Trigonal Ca2TeF2 from first principles

This crystal was built from Ca2SF2 (P-3m1; itself a constructed crystal) by replacing S by Te.

HSE06: hybrid DFT (our DFT code), gave the structure
r2SCAN: meta-GGA DFT (our DFT code), relaxed for itself
SevenNet-l3i5: machine-learned potential, relaxed for itself
TASK: meta-GGA DFT (VASP), at the HSE06 geometry

Computing times, on virtual CPUs of a shared AMD EPYC server
Method | k-points | One run
HSE06 (our DFT code) | 8×8×4 | 57 s on 2 CPUs
r2SCAN (our DFT code) | 8×8×4 | 21 s on 1 CPU
TASK (VASP) | 8×8×4 | not given
r2SCAN (our DFT code, second run) | 8×8×4 | 31 s on 1 CPU
DSH (VASP) | 4×4×2 | not given
SevenNet-l3i5 | n/a | under 1 s on 1 CPU
One run is the wall time to compute the 5-atom cell from scratch, at fixed geometry with those k-points, plus any analysis of its bands, orbitals and charges, which differs between methods. One run of DSH (VASP) leaves out the run for its permittivity.

Spin-orbit coupling is left out of the properties listed below, though the crystal holds Te. TASK is a meta-GGA for band gaps, whose exchange depends strongly on the kinetic energy density, with LDA correlation.

The crystal is trigonal (P-3m1). Its primitive cell in fractional coordinates:
a, b, c = 4.175, 4.175, 6.979 Å; α, β, γ = 90°, 90°, 120°
F 0.3333 0.6667 0.6073
F 0.6667 0.3333 0.3927
Te 0 0 0
Ca 0.3333 0.6667 0.2816
Ca 0.6667 0.3333 0.7184

Ca has 4 F at 2.27 to 2.53 and 3 Te at 3.11 Å.

Property | Method and value
Band gap (eV) | HSE06 gives 2.42, r2SCAN gives 1.88, TASK gives 3.57
Formation energy (eV/atom) | HSE06 gives −3.059, r2SCAN gives −3.185, SevenNet-l3i5 gives −2.931
Volume per atom (Å³) | HSE06 gives 21.07, r2SCAN gives 20.86, SevenNet-l3i5 gives 21.87
Bulk modulus (GPa) | HSE06 gives 50, r2SCAN gives 52, SevenNet-l3i5 gives 47
Harmonic-mean electron mass (m_e) | HSE06 gives 0.526, r2SCAN gives 0.552, TASK gives 0.754
Shear modulus (GPa) | HSE06 gives 25, r2SCAN gives 28, SevenNet-l3i5 gives 21
Debye temperature from elasticity (K) | HSE06 gives 305, r2SCAN gives 324, SevenNet-l3i5 gives 279

In HSE06 the gap is nearly direct. LDA in our DFT code disagrees on the volume per atom, giving 19.27 Å³. The cohesive energies that follow leave out zero-point motion and spin-orbit coupling. Auxiliary-field quantum Monte Carlo (AFQMC, in our DFT code with VASP) gives a cohesive energy of 4.69 ± 0.11 eV/atom at the HSE06 geometry, while PBEsol gives 4.87, r2SCAN gives 4.82, Hartree-Fock gives 3.48 and the RPA on Hartree-Fock's orbitals gives 4.51.

At 0 K, PBEsol in the program VASP finds no imaginary vibration at the zone centre.